Relaxed structures: ZnO/Mg0.0625Zn0.9375O on ZnO(10−10)

Each layer is strained to the substrate's lattice, and an alloy is one quasirandom cell.

Bulk Mg0.0625Zn0.9375O, strained in its (10-10) plane (Mg0.0625Zn0.9375O), relaxed in r2SCAN+rVV10:
{"group": "Cm", "cell": {"a": 11.188, "b": 6.456, "c": 10.428, "beta": 90.0}, "sites": [["Mg", "2a", 0.1666, 0, 0.1226], ["O", "2a", 0.1665, 0.5, 0.3136], ["O", "2a", 0.1667, 0, 0.3112], ["O", "2a", 0.1667, 0, 0.8148], ["O", "2a", 0.1668, 0.5, 0.8133], ["O", "2a", 0.3326, 0, 0.0637], ["O", "2a", 0.3331, 0, 0.5637], ["O", "2a", 0.3333, 0.5, 0.5632], ["O", "2a", 0.3333, 0.5, 0.0641], ["O", "4b", 0.0834, 0.2496, 0.5637], ["O", "4b", 0.0836, 0.249, 0.0637], ["O", "4b", 0.4166, 0.2502, 0.8133], ["O", "4b", 0.4168, 0.2497, 0.3136], ["Zn", "2a", 0.1658, 0.5, 0.1238], ["Zn", "2a", 0.1667, 0, 0.6251], ["Zn", "2a", 0.1667, 0.5, 0.6238], ["Zn", "2a", 0.3326, 0, 0.3742], ["Zn", "2a", 0.3333, 0.5, 0.3736], ["Zn", "2a", 0.3333, 0.5, 0.8745], ["Zn", "2a", 0.3341, 0, 0.8742], ["Zn", "4b", 0.083, 0.2511, 0.8742], ["Zn", "4b", 0.0837, 0.2489, 0.3742], ["Zn", "4b", 0.4166, 0.2501, 0.6238], ["Zn", "4b", 0.4171, 0.2486, 0.1238]]}

A superlattice of the two layers (2 Mg, 64 O and 62 Zn atoms), relaxed in r2SCAN:
128
Lattice="10.428 0 0 0 6.456 0 0 0 22.3715" pbc="T T T"
O 0.663 1.614 0.932
Zn 3.901 1.614 0.929
O 5.877 1.614 0.932
Zn 9.115 1.614 0.931
O 0.663 4.842 0.932
Zn 3.901 4.842 0.929
O 5.877 4.842 0.932
Zn 9.115 4.842 0.931
Zn 1.295 0 1.865
O 3.27 0 1.862
Zn 6.508 0 1.864
O 8.484 0 1.863
Zn 1.295 3.228 1.865
O 3.27 3.228 1.862
Zn 6.508 3.228 1.864
O 8.484 3.228 1.863
O 0.663 0 3.729
Zn 3.901 0 3.726
O 5.877 0 3.729
Zn 9.116 0 3.727
O 0.663 3.228 3.729
Zn 3.901 3.228 3.726
O 5.877 3.228 3.729
Zn 9.115 3.228 3.727
Zn 1.294 1.614 4.662
O 3.27 1.614 4.659
Zn 6.508 1.614 4.661
O 8.484 1.614 4.659
Zn 1.294 4.842 4.662
O 3.27 4.842 4.659
Zn 6.508 4.842 4.661
O 8.484 4.842 4.659
O 0.662 1.614 6.526
Zn 3.9 1.614 6.523
O 5.876 1.614 6.525
Zn 9.115 1.614 6.523
O 0.662 4.842 6.526
Zn 3.9 4.842 6.523
O 5.876 4.842 6.525
Zn 9.115 4.842 6.523
Zn 1.294 0 7.459
O 3.269 0 7.456
Zn 6.507 0 7.458
O 8.483 0 7.455
Zn 1.294 3.228 7.458
O 3.269 3.228 7.457
Zn 6.507 3.228 7.458
O 8.482 3.228 7.455
O 0.662 0 9.323
Zn 3.899 0 9.32
O 5.875 0 9.322
Zn 9.114 0 9.32
O 0.661 3.228 9.321
Zn 3.899 3.228 9.322
O 5.875 3.228 9.322
Zn 9.114 3.228 9.318
Zn 1.292 1.616 10.256
O 3.268 1.614 10.254
Zn 6.506 1.614 10.254
O 8.482 1.614 10.251
Zn 1.292 4.84 10.256
O 3.268 4.842 10.254
Zn 6.506 4.842 10.254
O 8.482 4.842 10.251
O 0.664 1.605 12.122
Zn 3.901 1.607 12.121
O 5.876 1.612 12.119
Zn 9.117 1.621 12.112
Zn 3.901 4.85 12.121
O 5.876 4.844 12.119
Zn 9.117 4.835 12.112
O 0.664 4.851 12.122
Mg 1.28 0 13.049
O 3.244 0 13.049
O 8.494 0 13.047
Zn 1.288 3.228 13.039
O 3.269 3.228 13.046
Zn 6.516 0 13.05
Zn 6.504 3.228 13.051
O 8.481 3.228 13.05
O 0.664 0 14.902
Zn 3.901 0 14.905
O 5.877 0 14.912
Zn 9.116 0 14.918
O 0.666 3.228 14.914
Zn 3.895 3.228 14.912
O 5.873 3.228 14.914
Zn 9.118 3.228 14.912
O 3.268 1.613 15.845
Zn 6.505 1.615 15.847
O 8.481 1.615 15.844
O 3.268 4.844 15.845
Zn 6.505 4.841 15.847
O 8.481 4.841 15.844
Zn 1.289 1.605 15.851
Zn 1.289 4.851 15.851
O 0.665 1.623 17.715
Zn 3.901 1.621 17.712
O 5.877 1.616 17.712
Zn 9.117 1.607 17.705
O 0.665 4.833 17.715
Zn 3.901 4.835 17.712
O 5.877 4.84 17.712
Zn 9.117 4.849 17.705
Zn 1.29 0 18.632
O 3.27 0 18.638
Zn 6.505 0 18.644
O 8.482 0 18.643
Mg 1.282 3.228 18.642
O 3.245 3.228 18.641
Zn 6.517 3.228 18.643
O 8.495 3.228 18.642
O 0.667 0 20.506
Zn 3.896 0 20.504
O 5.874 0 20.507
Zn 9.119 0 20.506
O 0.666 3.228 20.496
Zn 3.903 3.228 20.496
O 5.878 3.228 20.505
Zn 9.118 3.228 20.513
Zn 1.292 1.621 21.442
O 3.27 1.616 21.437
Zn 6.507 1.613 21.439
O 8.483 1.613 21.438
Zn 1.292 4.835 21.442
O 3.27 4.84 21.437
Zn 6.507 4.843 21.439
O 8.483 4.843 21.438
